Relaxed structures from a DFT study of gaseous GaHMe2; name: hydridodimethylgallium

They can include metastable forms and fragments. An ion may have rearranged or come apart. Learned potentials proposed many of the starting structures.

The neutral form of GaHMe2 (2 C, 1 Ga and 7 H atoms, singlet), relaxed in ωB97X-D3(BJ):
10
pbc="F F F"
Ga -0.364 -0.324 -0.561
H -1.098 -1.031 -1.762
C -1.348 0.878 0.65
H -1.293 0.502 1.676
H -0.882 1.869 0.655
H -2.399 0.992 0.38
C 1.558 -0.664 -0.287
H 1.951 -0.165 0.6
H 2.127 -0.32 -1.156
H 1.747 -1.738 -0.195

The cation of GaHMe2 (2 C, 1 Ga and 7 H atoms, charge +1, doublet), relaxed in ωB97X-D3(BJ):
10
pbc="F F F"
Ga -0.703 -0.339 -0.701
H -0.796 -1.248 -1.933
C -1.25 0.869 0.687
H -1.095 0.405 1.663
H -0.664 1.789 0.631
H -2.309 1.102 0.558
C 1.593 -0.626 -0.238
H 1.708 -0.055 0.678
H 1.944 -0.184 -1.169
H 1.573 -1.712 -0.175

The anion of GaHMe2 (2 C, 1 Ga and 7 H atoms, charge -1, doublet), relaxed in ωB97X-D3(BJ):
10
pbc="F F F"
Ga -0.624 -0.715 -0.242
H -1.341 -0.774 -1.705
C -1.138 0.979 0.769
H -0.71 0.983 1.777
H -0.757 1.864 0.24
H -2.224 1.087 0.864
C 1.404 -0.844 -0.401
H 1.878 -0.866 0.586
H 1.796 0.029 -0.942
H 1.716 -1.743 -0.945
